Relaxed structures from a DFT study of these cases:
- an O vacancy with added NH near the interface of amorphous Al2O3 on amorphous InGaZnO4
- an O vacancy near the interface of amorphous Al2O3 on amorphous InGaZnO4

They can include metastable forms and reference structures, such as a clean host or a free molecule. Learned potentials proposed many of the starting structures, and made any amorphous part.

A periodic cell (Al52Ga20HIn20NO157Zn20, charge +1, net moment 1 μB), relaxed in HSE06:
271
Lattice="11 0 0 0 11 0 0 0 25.6374" pbc="T T T"
O 7.59 9.475 0.22
O 0.268 9.916 0.237
Ga 8.313 3.762 0.303
In 2.595 3.959 0.49
O 5.7 7.2 0.632
Zn 6.933 0.24 0.662
Zn 3.553 0.548 0.663
Ga 5.696 5.319 1.069
O 8.993 5.335 1.075
In 10.964 6.14 1.147
In 3.583 7.523 1.068
O 1.397 7.717 1.121
In 9.414 9.078 1.054
O 5.859 3.236 1.173
O 3.845 5.402 1.292
O 3.072 2.213 1.629
O 9.086 2.691 1.616
Zn 10.995 2.895 1.616
O 3.342 9.818 1.585
O 0.398 0.966 1.73
Zn 1.464 9.647 1.828
O 0.926 4.481 2.182
O 5.822 0.291 2.328
O 9.652 7.541 2.527
O 8.802 10.577 2.479
Ga 5.812 2.114 2.561
O 6.385 5.581 2.861
Zn 8.447 5.805 2.924
Ga 10.367 0.301 3.079
O 4.294 7.707 3.076
Ga 2.853 2.022 3.424
Zn 8.843 2.868 3.516
O 0.401 9.727 3.489
In 4.276 9.884 3.462
O 1.052 6.718 3.718
O 7.156 2.062 3.826
O 4.603 2.676 3.872
Zn 4.993 4.684 3.972
Ga 1.351 4.874 3.963
Ga 10.737 7.982 3.962
O 2.915 0.354 4.135
In 7.377 10.908 4.127
O 9.29 4.557 4.266
Zn 2.872 7.124 4.252
In 6.014 7.334 4.291
O 1.653 3.007 4.359
O 6.021 9.39 4.419
O 10.11 1.459 4.485
O 3.209 5.19 4.566
O 7.889 6.92 5.026
Zn 1.607 10.189 5.016
O 2.961 8.832 5.128
Ga 5.713 2.403 5.485
O 6.158 4.212 5.533
O 8.738 10.063 5.502
Zn 0.122 2.946 5.65
O 10.627 8.121 5.763
O 6.575 0.875 5.941
O 0.844 4.892 5.879
In 8.221 5.019 5.949
O 5.071 6.836 6.138
In 2.784 4.021 6.351
In 9.759 0.534 6.477
O 4.139 2.31 6.567
In 8.644 8.236 6.585
Zn 0.262 6.519 6.704
O 0.806 10.73 6.71
In 3.855 8.28 6.92
O 9.735 2.591 7.041
Zn 2.743 0.921 7.086
O 1.492 2.518 7.168
O 4.166 10.376 7.314
Zn 5.615 5.373 7.386
O 9.377 6.308 7.372
O 1.72 7.659 7.603
In 6.343 10.825 7.671
O 7.425 4.426 7.788
O 7.051 8.834 7.841
Ga 0.79 9.268 7.862
O 3.966 4.479 8.003
O 8.421 0.416 8.143
In 8.088 2.552 8.494
Ga 4.396 2.7 8.522
O 6.073 1.875 8.637
O 10.114 9.041 8.64
In 0.234 3.013 8.772
Zn 8.56 5.498 9.007
O 4.177 8.287 9.011
O 3.316 1.165 9.092
Ga 3.844 10.183 9.197
O 5.897 6.068 9.315
O 1.937 9.763 9.29
O 10.927 1.118 9.572
O 9.447 3.792 9.636
Zn 2.245 7.573 9.567
In 6.269 8.097 9.62
O 5.627 10.378 9.875
O 1.654 3.851 10.021
In 9.347 10.911 9.967
Zn 1.64 0.52 10.062
Ga 9.976 7.888 10.137
O 8.319 7.029 10.237
O 4.526 3.397 10.364
Ga 4.68 5.252 10.394
O 0.478 6.91 10.402
Zn 6.122 1.337 10.544
O 8.084 1.507 10.58
O 3.183 6.384 10.796
Ga 2.877 2.973 11.165
O 9.71 9.36 11.297
In 1.176 5.271 11.578
O 3.331 9.318 11.632
O 2.212 1.351 11.683
In 9.205 2.841 11.707
O 5.861 8.406 11.897
Zn 7.551 6.242 11.97
Ga 4.199 7.452 11.993
O 5.384 5.876 12.098
Zn 5.022 10.284 12.055
O 5.259 1.179 12.223
O 10.94 3.668 12.307
O 8.086 4.485 12.409
O 2.841 4.192 12.516
O 10.192 1.023 12.746
Ga 0.998 1.251 13.025
Ga 9.746 8.949 13.098
Ga 2.189 9.142 13.062
O 8.252 7.774 13.216
O 0.521 8.276 13.347
Zn 4.39 4.706 13.454
O 0.66 5.604 13.63
O 3.277 7.652 13.572
Ga 5.993 1.851 13.736
O 7.822 2.119 13.745
Ga 6.62 8.421 13.713
O 1.65 10.696 13.896
O 6.035 10.128 14.008
O 5.877 3.672 14.097
Al 0.101 3.993 14.094
Al 7.734 3.99 14.065
O 0.979 2.453 14.363
Al 0.676 6.995 14.605
O 9.575 9.923 14.622
In 9.468 1.146 14.737
O 9.448 3.746 14.851
O 7.456 5.557 15.015
O 5.751 7.645 15.242
O 5.121 1.299 15.326
O 4.146 5.74 15.287
O 3.495 9.525 15.267
Al 3.713 7.577 15.363
Al 4.993 10.518 15.366
O 10.223 7.208 15.566
O 2.02 6.875 15.704
Al 2 10.452 15.654
H 7.497 10.666 15.749
O 3.096 3.437 15.822
Al 5.835 5.7 15.838
O 0.705 4.302 16.012
Al 8.637 6.488 16.029
Al 1.445 2.547 16.109
Al 2.473 5.1 16.056
Al 9.921 8.935 16.068
N 8.073 0.373 16.187
O 2.283 1.006 16.322
Al 4.605 2.738 16.387
O 8.243 8.264 16.366
O 0.589 9.6 16.355
O 10.615 1.912 16.53
Al 9.832 3.575 16.68
O 5.752 4.101 16.772
Al 6.572 8.262 16.947
O 5.559 9.77 16.856
O 8.933 5.139 17.168
O 8.074 2.797 17.26
O 6.68 6.414 17.345
O 3.963 7.67 17.308
Al 7.291 4.324 17.621
O 2.517 5.246 17.828
O 2.789 10.183 17.761
Al 7.903 1.169 17.87
O 4.33 1.937 17.927
Al 4.229 9.287 17.936
O 1.589 2.619 18.064
Al 1.046 9.598 18.103
Al 2.668 1.072 18.176
Al 2.751 6.881 18.367
O 10.347 3.543 18.494
O 10.225 9.119 18.523
Al 10.919 1.812 18.618
O 1.405 7.963 18.59
O 6.505 0.531 18.697
Al 1.18 4.329 18.658
O 6.755 8.506 18.726
O 0.901 0.232 18.816
O 9.355 0.835 18.791
O 0.138 5.769 18.885
Al 7.223 6.789 19.149
Al 9.479 5.07 19.215
O 7.484 4.765 19.321
O 8.964 6.853 19.306
Al 10.717 7.456 19.277
Al 5.137 1.519 19.489
O 4.581 9.344 19.688
Al 9.512 10.307 19.658
Al 6.405 9.971 19.836
O 3.371 0.908 19.905
O 3.494 6.742 19.962
O 0.484 1.94 20.429
O 1.899 4.27 20.352
O 5.977 6.399 20.359
O 6.012 2.816 20.456
O 8.029 10.167 20.517
Al 0.993 0.225 20.719
Al 6.169 4.635 20.802
Al 4.878 7.767 20.786
O 2.083 9.782 20.849
O 5.588 0.365 20.909
O 9.784 4.731 20.94
O 0.12 7.495 21.003
Al 3.772 10.486 20.973
Al 2.97 5.491 21.083
O 10.477 10.375 21.079
Al 1.315 3.018 21.478
O 6.237 8.791 21.475
O 4.395 4.58 21.646
Al 6.62 1.678 21.827
Al 0.071 5.801 21.815
Al 1.675 8.195 21.779
O 3.626 8.27 22.016
O 8.281 2.36 22.248
O 1.837 6.305 22.158
Al 7.623 9.633 22.153
O 7.205 4.867 22.307
Al 8.893 4.216 22.395
O 1.008 0.499 22.526
O 2.702 2.476 22.507
O 0.446 3.995 22.631
O 3.874 10.954 22.769
Al 4.161 3.373 22.922
Al 10.628 10.258 22.872
O 7.018 0.121 23.015
O 9.088 9.09 22.995
O 5.623 2.401 23.13
O 9.798 5.954 23.084
Al 2.473 0.873 23.311
O 0.786 8.88 23.276
O 5.055 6.479 23.572
Al 4.16 7.938 23.643
Al 6.595 5.776 23.711
Al 5.369 10.859 23.731
Al 9.296 7.474 23.764
Al 8.714 1.736 23.866
O 10.007 0.542 24.174
O 9.327 3.556 24.199
O 7.598 7.18 24.189
O 5.377 9.153 24.245
Al 0.114 3.933 24.326
O 4.078 3.488 24.684
O 2.842 8.06 24.769
O 2.143 0.534 24.962
Al 5.73 2.659 25.025
Al 1.054 8.407 25.012
O 6.702 4.628 25.101
O 5.21 0.827 25.224
O 7.518 1.973 25.176
O 1.015 5.131 25.219
O 10.284 7.668 25.225
Al 6.567 8.232 25.188
O 0.58 2.571 25.332
Al 0.439 0.747 25.497

A periodic cell (Al52Ga20HIn20NO157Zn20), relaxed in HSE06:
271
Lattice="11 0 0 0 11 0 0 0 25.6374" pbc="T T T"
O 7.582 9.466 0.22
O 0.267 9.91 0.234
Ga 8.308 3.756 0.305
In 2.588 3.953 0.486
O 5.702 7.195 0.638
Zn 6.918 0.229 0.657
Zn 3.549 0.547 0.67
In 9.41 9.074 1.049
Ga 5.69 5.311 1.068
O 8.985 5.329 1.079
In 10.958 6.135 1.15
In 3.582 7.52 1.061
O 1.395 7.711 1.114
O 5.845 3.226 1.173
O 3.838 5.399 1.281
O 3.062 2.213 1.633
O 9.085 2.686 1.613
Zn 10.993 2.887 1.619
O 3.343 9.809 1.579
O 0.393 0.959 1.728
Zn 1.466 9.642 1.825
O 0.922 4.474 2.182
O 5.812 0.288 2.321
O 9.657 7.533 2.519
O 8.806 10.565 2.478
Ga 5.816 2.108 2.567
O 6.38 5.567 2.857
Zn 8.443 5.799 2.932
Ga 10.371 0.289 3.083
O 4.295 7.699 3.068
Ga 2.848 2.02 3.431
Zn 8.854 2.857 3.52
O 0.409 9.72 3.487
In 4.274 9.876 3.461
O 1.067 6.713 3.704
O 7.168 2.049 3.816
O 4.604 2.663 3.878
Zn 4.997 4.673 3.979
Ga 1.353 4.869 3.965
Ga 10.748 7.972 3.95
O 2.907 0.344 4.117
In 7.382 10.906 4.129
O 9.299 4.55 4.263
Zn 2.886 7.111 4.262
In 6.015 7.328 4.285
O 1.644 3.001 4.362
O 6.03 9.384 4.399
O 10.116 1.452 4.483
O 3.212 5.175 4.563
O 7.891 6.904 5.01
Zn 1.614 10.178 5.026
O 2.971 8.826 5.121
Ga 5.694 2.401 5.507
O 6.165 4.203 5.529
O 8.747 10.07 5.5
Zn 0.125 2.956 5.671
O 10.623 8.111 5.742
O 6.558 0.868 5.932
O 0.853 4.907 5.88
In 8.239 5.009 5.954
O 5.05 6.836 6.116
In 2.782 4.033 6.371
In 9.768 0.537 6.486
O 4.127 2.32 6.583
In 8.651 8.232 6.575
Zn 0.272 6.536 6.715
O 0.821 10.736 6.717
In 3.863 8.292 6.929
O 9.727 2.594 7.035
Zn 2.729 0.938 7.113
O 1.484 2.535 7.186
O 4.142 10.39 7.289
Zn 5.625 5.391 7.378
O 9.387 6.305 7.366
O 1.726 7.69 7.603
In 6.358 10.819 7.666
O 7.429 4.43 7.782
O 7.048 8.816 7.803
Ga 0.813 9.304 7.905
O 3.979 4.494 8.001
O 8.429 0.418 8.142
In 8.083 2.555 8.507
O 6.076 1.892 8.646
Ga 4.403 2.716 8.556
O 10.124 9.05 8.629
In 0.236 3.006 8.814
Zn 8.557 5.502 9.01
O 4.189 8.325 9.022
O 3.324 1.164 9.113
Ga 3.874 10.219 9.18
O 5.902 6.108 9.265
O 1.964 9.762 9.34
O 10.961 1.079 9.542
O 9.435 3.784 9.636
Zn 2.237 7.587 9.57
In 6.285 8.134 9.634
O 5.685 10.388 9.778
O 1.66 3.877 10.018
In 9.358 10.914 9.972
Zn 1.659 0.499 10.147
Ga 9.979 7.895 10.127
O 8.316 7.058 10.207
O 4.503 3.434 10.367
Ga 4.683 5.292 10.355
O 0.469 6.901 10.38
Zn 6.132 1.238 10.546
O 8.085 1.489 10.583
O 3.202 6.423 10.757
Ga 2.864 3.006 11.197
O 9.758 9.363 11.29
In 1.166 5.294 11.592
O 2.167 1.402 11.725
In 9.171 2.828 11.751
O 5.873 8.487 11.914
O 3.354 9.355 11.851
O 5.431 5.936 12.012
Zn 7.528 6.278 11.953
Ga 4.208 7.521 11.963
O 5.222 1.244 12.219
O 10.941 3.647 12.266
O 8.141 4.547 12.393
Zn 4.945 10.353 12.388
O 2.833 4.255 12.514
O 10.12 1.071 12.822
Ga 0.945 1.249 13.083
Ga 9.794 8.919 13.084
O 8.272 7.772 13.186
Zn 4.331 4.933 13.434
O 0.547 8.251 13.425
Ga 2.284 9.099 13.355
O 3.287 7.349 13.521
O 0.578 5.583 13.627
Ga 5.912 2.089 13.66
O 7.763 2.213 13.699
Ga 6.653 8.44 13.724
O 1.547 10.736 13.944
O 5.874 3.888 14.03
Al 7.767 4.069 14.045
O 6.15 10.172 14.039
Al 0.064 3.966 14.055
O 1.025 2.517 14.357
Al 0.655 6.941 14.636
O 9.54 9.899 14.585
In 9.275 1.083 14.787
O 9.445 3.75 14.849
O 7.506 5.576 15.041
O 3.129 9.222 15.123
O 5.772 7.601 15.216
O 5.279 1.489 15.337
Al 3.655 7.499 15.339
O 4.142 5.701 15.365
O 10.21 7.182 15.601
Al 6.081 10.947 15.624
O 1.982 6.766 15.735
Al 1.974 10.431 15.685
Al 5.856 5.669 15.799
O 3.079 3.414 15.859
Al 9.92 8.913 16.003
Al 1.417 2.524 16.108
O 0.674 4.274 16.099
Al 2.454 5.052 16.107
Al 8.629 6.492 16.099
N 7.825 0.296 16.183
O 2.264 1 16.332
H 8.116 10.331 16.291
Al 4.6 2.777 16.429
O 8.235 8.28 16.387
O 0.503 9.63 16.398
O 10.58 1.883 16.517
Al 9.853 3.573 16.677
O 5.766 4.106 16.785
O 5.524 9.748 16.786
Al 6.525 8.22 16.917
O 8.951 5.132 17.208
O 8.087 2.804 17.258
O 6.714 6.398 17.336
O 3.973 7.655 17.305
Al 7.304 4.318 17.627
O 2.744 10.159 17.708
Al 7.9 1.162 17.815
O 4.319 1.931 17.937
O 2.524 5.22 17.875
Al 4.203 9.301 17.86
O 1.568 2.593 18.083
Al 1.002 9.58 18.118
Al 2.648 1.058 18.161
Al 2.751 6.876 18.356
O 10.34 3.524 18.515
Al 10.9 1.793 18.618
O 1.396 7.944 18.592
O 10.226 9.101 18.618
O 6.491 0.532 18.685
Al 1.16 4.309 18.658
O 6.729 8.495 18.704
O 0.888 0.215 18.838
O 9.334 0.822 18.782
O 0.131 5.755 18.92
Al 7.216 6.788 19.143
Al 9.472 5.053 19.219
O 7.47 4.75 19.333
O 8.951 6.838 19.324
Al 10.707 7.444 19.301
Al 5.125 1.507 19.489
O 4.557 9.347 19.644
Al 9.494 10.313 19.676
Al 6.385 9.966 19.805
O 3.357 0.886 19.895
O 3.482 6.738 19.962
O 0.464 1.927 20.447
O 1.889 4.255 20.361
O 5.965 6.394 20.35
O 5.994 2.806 20.463
O 8.001 10.159 20.511
Al 0.972 0.216 20.729
Al 4.859 7.766 20.749
Al 6.164 4.629 20.791
O 5.575 0.354 20.905
O 2.059 9.769 20.858
O 9.77 4.717 20.952
O 0.106 7.481 21.028
Al 3.755 10.466 20.957
Al 2.961 5.481 21.073
O 10.442 10.396 21.109
Al 1.308 3.005 21.48
O 6.21 8.784 21.461
O 4.388 4.577 21.647
Al 6.606 1.666 21.821
Al 0.066 5.782 21.817
Al 1.663 8.182 21.781
O 3.62 8.266 22.004
Al 7.6 9.62 22.141
O 1.836 6.293 22.161
O 8.266 2.35 22.253
O 7.192 4.859 22.308
Al 8.876 4.203 22.397
O 1.001 0.485 22.543
O 2.698 2.462 22.508
O 0.447 3.985 22.638
O 3.864 10.939 22.764
Al 4.154 3.365 22.916
Al 10.612 10.252 22.884
O 7.007 0.11 23.012
O 9.065 9.078 22.996
O 5.614 2.389 23.131
O 9.795 5.938 23.097
Al 2.47 0.861 23.312
O 0.771 8.869 23.281
O 5.044 6.47 23.593
Al 4.155 7.932 23.63
Al 6.584 5.765 23.712
Al 5.358 10.85 23.723
Al 9.289 7.464 23.76
Al 8.699 1.724 23.868
O 9.993 0.534 24.187
O 9.316 3.544 24.202
O 7.591 7.166 24.188
O 5.373 9.143 24.24
Al 0.102 3.929 24.327
O 4.07 3.48 24.68
O 2.838 8.058 24.761
O 2.142 0.534 24.968
Al 5.72 2.648 25.024
Al 1.048 8.4 25.011
O 6.696 4.618 25.103
O 5.198 0.815 25.219
O 7.506 1.962 25.18
O 1.005 5.127 25.221
O 10.274 7.663 25.226
Al 6.561 8.222 25.183
O 0.575 2.568 25.332
Al 0.435 0.742 25.497

A periodic cell (Al52Ga20HIn20NO157Zn20, charge +2), relaxed in HSE06:
271
Lattice="11 0 0 0 11 0 0 0 25.6374" pbc="T T T"
O 7.599 9.477 0.215
O 0.285 9.92 0.235
Ga 8.339 3.764 0.29
In 2.622 3.959 0.481
O 5.718 7.204 0.645
Zn 6.955 0.242 0.667
Zn 3.568 0.548 0.651
In 9.427 9.088 1.038
Ga 5.716 5.318 1.065
O 9.017 5.338 1.065
In 10.984 6.144 1.135
In 3.601 7.521 1.069
O 1.416 7.721 1.131
O 5.866 3.233 1.172
O 3.865 5.397 1.314
O 3.09 2.211 1.628
O 9.116 2.691 1.599
Zn 0.023 2.903 1.603
O 3.356 9.828 1.596
O 0.425 0.973 1.723
Zn 1.477 9.658 1.82
O 0.948 4.489 2.184
O 5.839 0.3 2.345
O 9.658 7.557 2.518
O 8.802 10.598 2.458
Ga 5.815 2.127 2.568
O 6.393 5.582 2.865
Zn 8.455 5.832 2.896
Ga 10.367 0.321 3.053
O 4.294 7.709 3.088
Ga 2.846 2.025 3.417
Zn 8.845 2.89 3.486
O 0.404 9.747 3.477
In 4.28 9.896 3.469
O 1.041 6.721 3.743
O 7.163 2.09 3.83
O 4.595 2.692 3.88
Zn 4.971 4.703 3.939
Ga 10.738 8.008 3.947
Ga 1.365 4.878 3.963
In 7.358 10.927 4.097
O 2.937 0.375 4.166
O 9.296 4.574 4.244
Zn 2.855 7.144 4.242
In 6.006 7.344 4.299
O 1.666 3.017 4.367
O 6.013 9.401 4.444
O 10.125 1.483 4.466
O 3.212 5.212 4.609
O 7.891 6.952 5
Zn 1.608 10.206 4.994
O 2.957 8.843 5.134
Ga 5.669 2.433 5.489
O 6.12 4.237 5.539
O 8.727 10.094 5.466
Zn 0.125 2.968 5.631
O 10.643 8.176 5.755
O 6.502 0.894 5.916
O 0.849 4.894 5.886
In 8.199 5.045 5.895
O 5.09 6.838 6.179
In 9.757 0.561 6.423
In 2.779 4.063 6.396
O 4.118 2.378 6.643
Zn 0.256 6.535 6.649
In 8.644 8.273 6.558
O 0.812 10.762 6.696
In 3.832 8.269 6.923
O 9.724 2.617 7.023
Zn 2.712 0.913 7.094
O 1.498 2.551 7.191
O 9.377 6.316 7.288
O 4.142 10.359 7.348
Zn 5.622 5.347 7.365
O 1.705 7.648 7.572
In 6.28 10.815 7.619
O 7.4 4.474 7.763
O 7.024 8.849 7.791
Ga 0.746 9.248 7.782
O 8.352 0.459 8.052
O 3.964 4.537 8.146
In 8.027 2.577 8.417
O 10.052 9.031 8.53
Ga 4.321 2.641 8.606
O 6.025 1.878 8.674
In 0.189 3.023 8.743
Zn 8.607 5.557 8.913
O 4.173 8.238 9.011
O 3.259 1.081 9.106
Ga 3.815 10.123 9.247
O 1.876 9.7 9.277
O 10.886 1.127 9.516
O 5.887 6.01 9.509
O 9.389 3.846 9.573
Zn 2.103 7.606 9.558
In 6.265 8.114 9.577
In 9.299 10.91 9.812
O 5.633 10.317 9.907
Zn 1.569 0.468 10.026
O 1.52 3.885 10.071
Ga 4.339 5.2 10.149
O 8.228 7.068 10.124
Ga 9.877 7.919 10.098
O 0.339 6.893 10.349
O 4.296 3.34 10.411
Zn 6.146 1.265 10.539
O 8.103 1.534 10.531
O 2.998 6.395 10.758
O 9.699 9.427 11.163
Ga 2.672 2.971 11.265
Zn 6.951 5.907 11.397
In 9.034 3.049 11.566
In 1.018 5.314 11.59
O 3.405 9.288 11.586
O 2.016 1.317 11.68
Ga 4.194 7.365 11.95
O 5.965 8.181 11.934
O 5.082 5.682 12.005
Zn 5.08 10.224 12.081
O 5.287 1.158 12.206
O 10.802 3.555 12.35
O 7.994 4.654 12.34
O 2.593 4.151 12.655
Ga 9.924 9.429 13.023
Ga 1 1.044 13.144
Ga 2.297 9.131 13.074
O 10.268 0.279 13.175
O 0.539 8.463 13.403
Zn 4.268 4.612 13.47
O 3.325 7.638 13.539
O 7.905 2.198 13.564
O 0.375 5.709 13.568
O 8.532 8.465 13.633
Ga 6.052 1.849 13.69
Ga 6.748 8.442 13.713
O 5.989 10.114 13.924
O 5.888 3.669 14.034
Al 7.705 4.09 14.001
O 1.936 10.694 13.954
Al 0.065 4.023 14.1
O 0.738 2.324 14.38
Al 0.602 7.086 14.605
In 9.5 1.431 14.815
O 9.402 3.744 14.885
O 7.489 5.614 14.985
O 5.812 7.636 15.23
O 5.2 1.286 15.299
O 4.175 5.726 15.274
Al 3.739 7.556 15.341
O 3.581 9.461 15.31
Al 5.047 10.492 15.345
O 2.033 6.84 15.588
H 7.554 10.636 15.637
O 10.288 7.248 15.744
Al 2.109 10.394 15.737
O 3.106 3.409 15.754
Al 5.863 5.71 15.826
O 0.756 4.308 15.877
O 9.509 10.47 15.922
Al 2.487 5.098 16.011
Al 8.692 6.499 16.024
N 8.263 0.179 16.108
Al 1.432 2.548 16.102
O 2.268 1.008 16.326
Al 4.629 2.722 16.343
O 0.745 9.467 16.378
O 8.259 8.173 16.511
O 10.619 1.994 16.613
Al 9.959 8.882 16.566
O 5.783 4.071 16.705
Al 9.773 3.592 16.757
O 5.626 9.758 16.839
Al 6.578 8.211 16.954
O 8.911 5.142 17.176
O 8.073 2.771 17.251
O 3.97 7.66 17.298
O 6.617 6.357 17.387
Al 7.272 4.312 17.634
O 2.874 10.208 17.746
Al 7.955 1.092 17.77
O 2.501 5.25 17.788
O 4.361 1.945 17.895
Al 4.297 9.273 17.922
O 1.61 2.643 18.055
Al 1.177 9.59 18.119
Al 2.703 1.104 18.169
Al 2.787 6.864 18.376
O 10.352 3.561 18.529
O 10.239 9.077 18.461
O 6.548 0.514 18.643
Al 10.933 1.815 18.608
Al 1.205 4.333 18.685
O 1.449 7.958 18.654
O 6.724 8.472 18.739
O 0.934 0.219 18.801
O 9.382 0.813 18.76
O 0.152 5.764 18.899
Al 7.23 6.767 19.158
O 7.507 4.75 19.334
Al 9.483 5.071 19.254
O 8.979 6.855 19.332
Al 10.75 7.429 19.316
Al 5.19 1.519 19.452
Al 9.536 10.302 19.635
O 4.594 9.343 19.684
Al 6.428 9.96 19.822
O 3.412 0.927 19.883
O 3.537 6.711 19.958
O 0.511 1.934 20.413
O 6.035 2.813 20.447
O 1.935 4.264 20.357
O 6.008 6.387 20.392
O 8.06 10.132 20.493
Al 1.019 0.22 20.706
Al 6.188 4.625 20.821
Al 4.905 7.763 20.784
O 2.12 9.788 20.838
O 5.63 0.364 20.872
Al 3.808 10.506 20.948
O 9.806 4.733 20.967
O 0.137 7.494 21.031
O 10.514 10.342 21.045
Al 3.003 5.485 21.099
Al 1.341 3.006 21.477
O 6.25 8.798 21.477
O 4.422 4.57 21.662
Al 6.643 1.674 21.815
Al 0.098 5.792 21.846
Al 1.709 8.194 21.784
O 3.643 8.243 22.014
Al 7.647 9.623 22.141
O 8.303 2.352 22.244
O 1.862 6.3 22.162
O 7.225 4.854 22.323
Al 8.907 4.203 22.409
O 1.022 0.496 22.509
O 2.725 2.459 22.502
O 0.484 3.99 22.632
O 3.906 10.952 22.748
Al 4.182 3.354 22.922
Al 10.65 10.248 22.857
O 7.043 0.115 23
O 9.114 9.084 22.983
O 5.644 2.382 23.127
O 9.828 5.943 23.114
Al 2.493 0.853 23.296
O 0.819 8.887 23.275
O 5.073 6.474 23.599
Al 4.177 7.932 23.645
Al 6.615 5.774 23.718
Al 5.394 10.855 23.725
Al 9.315 7.471 23.766
Al 8.728 1.721 23.861
O 10.029 0.535 24.163
O 9.351 3.544 24.197
O 7.617 7.181 24.19
O 5.39 9.151 24.244
Al 0.137 3.931 24.323
O 4.102 3.479 24.683
O 2.86 8.059 24.775
O 2.163 0.521 24.948
Al 5.75 2.647 25.025
Al 1.075 8.413 25.012
O 6.727 4.628 25.11
O 5.231 0.817 25.225
O 7.536 1.968 25.175
O 1.04 5.129 25.219
O 10.308 7.675 25.223
Al 6.579 8.23 25.186
O 0.611 2.57 25.326
Al 0.46 0.747 25.485
